Relaxed surfaces of Zr4SiC3 (P63/mmc)

Miller indices refer to the conventional cell with roughly a = 3.4 Å, c = 24.3 Å. A slab's termination, or an adsorbate's site, needn't be the most stable one. Unless it was free, the lattice is the bulk crystal's, which may come from another functional.

A (0001) slab with Cl added as an adsorbate (C24ClSi8Zr32), relaxed in r2SCAN with the first 32 atoms held:
65
Lattice="3.3477 5.7984 0 -3.3477 5.7984 0 0 0 37.1194" pbc="T T F"
Si 0 3.876 6.238
Si -1.674 5.446 6.162
Si 1.674 5.446 6.162
Si 0 9.674 6.238
Zr -1.674 2.96 8.302
Zr 1.674 2.96 8.302
Zr 0 5.776 8.396
Zr 0 11.574 8.396
C 0 1.94 9.483
C 0 7.738 9.483
C -1.674 4.821 9.577
C 1.674 4.821 9.577
Zr 0 3.866 10.983
Zr -1.674 6.765 10.983
Zr 1.674 6.765 10.983
Zr 0 9.664 10.983
C 0 0 12.302
C -1.674 2.899 12.302
C 1.674 2.899 12.302
C 0 5.798 12.302
Zr 0 1.933 13.621
Zr -1.674 4.832 13.621
Zr 1.674 4.832 13.621
Zr 0 7.731 13.621
C 0 3.866 15.068
C -1.674 6.765 15.068
C 1.674 6.765 15.068
C 0 9.664 15.068
Zr 0 0 16.266
Zr -1.674 2.899 16.266
Zr 1.674 2.899 16.266
Zr 0 5.798 16.266
Si 0 1.93 18.344
Si -1.674 4.831 18.344
Si 1.674 4.831 18.342
Si 0 7.728 18.344
Zr 0 5.796 20.424
Zr -1.674 8.694 20.423
Zr 1.674 8.694 20.426
Zr 0 11.594 20.424
C 0.001 3.864 21.617
C -1.674 6.763 21.62
C 1.674 6.762 21.619
C -0.001 9.662 21.617
Zr 0.003 1.929 23.077
Zr -1.674 4.833 23.077
Zr 1.674 4.83 23.067
Zr -0.003 7.727 23.077
C -3.347 5.797 24.383
C -0.001 5.797 24.383
C -1.674 8.695 24.383
C 1.674 8.696 24.393
Zr 0.014 3.872 25.696
Zr 1.674 6.747 25.696
Zr -1.674 6.763 25.727
Zr -0.014 9.671 25.696
C 1.674 4.83 27.136
C 0.006 1.928 27.203
C -1.674 4.837 27.203
C -0.006 7.726 27.203
Zr 1.674 2.932 28.322
Zr 0.029 5.781 28.323
Zr 3.319 5.781 28.323
Zr 1.674 8.696 28.282
Cl -1.674 6.763 30.167

A (0001) slab with Cl added as an adsorbate (C24ClSi8Zr32), relaxed in r2SCAN with the first 32 atoms held:
65
Lattice="3.3477 5.7984 0 -3.3477 5.7984 0 0 0 37.1194" pbc="T T F"
Si 0 3.876 6.238
Si -1.674 5.446 6.162
Si 1.674 5.446 6.162
Si 0 9.674 6.238
Zr -1.674 2.96 8.302
Zr 1.674 2.96 8.302
Zr 0 5.776 8.396
Zr 0 11.574 8.396
C 0 1.94 9.483
C 0 7.738 9.483
C -1.674 4.821 9.577
C 1.674 4.821 9.577
Zr 0 3.866 10.983
Zr -1.674 6.765 10.983
Zr 1.674 6.765 10.983
Zr 0 9.664 10.983
C 0 0 12.302
C -1.674 2.899 12.302
C 1.674 2.899 12.302
C 0 5.798 12.302
Zr 0 1.933 13.621
Zr -1.674 4.832 13.621
Zr 1.674 4.832 13.621
Zr 0 7.731 13.621
C 0 3.866 15.068
C -1.674 6.765 15.068
C 1.674 6.765 15.068
C 0 9.664 15.068
Zr 0 0 16.266
Zr -1.674 2.899 16.266
Zr 1.674 2.899 16.266
Zr 0 5.798 16.266
Si -0.002 1.932 18.343
Si -1.674 4.828 18.343
Si 1.674 4.831 18.342
Si 0.002 7.73 18.343
Zr 0 5.796 20.427
Zr -1.674 8.695 20.426
Zr 1.674 8.695 20.429
Zr 0 11.594 20.427
C 0.001 3.864 21.619
C -1.674 6.763 21.62
C 1.674 6.762 21.62
C -0.001 9.662 21.619
Zr 0.002 1.929 23.08
Zr -1.674 4.832 23.08
Zr 1.674 4.83 23.071
Zr -0.002 7.728 23.08
C 1.674 2.898 24.39
C 0.001 5.796 24.39
C 3.347 5.796 24.39
C 1.674 8.695 24.376
Zr 0.011 3.87 25.7
Zr -1.674 6.763 25.725
Zr 1.674 6.751 25.7
Zr -0.011 9.669 25.7
C 1.674 4.83 27.132
C -0.002 1.932 27.207
C -1.674 4.828 27.206
C 0.002 7.73 27.207
Zr 1.674 8.696 28.248
Zr 1.674 2.924 28.327
Zr 0.023 5.784 28.328
Zr 3.325 5.784 28.328
Cl 1.674 4.832 30.247
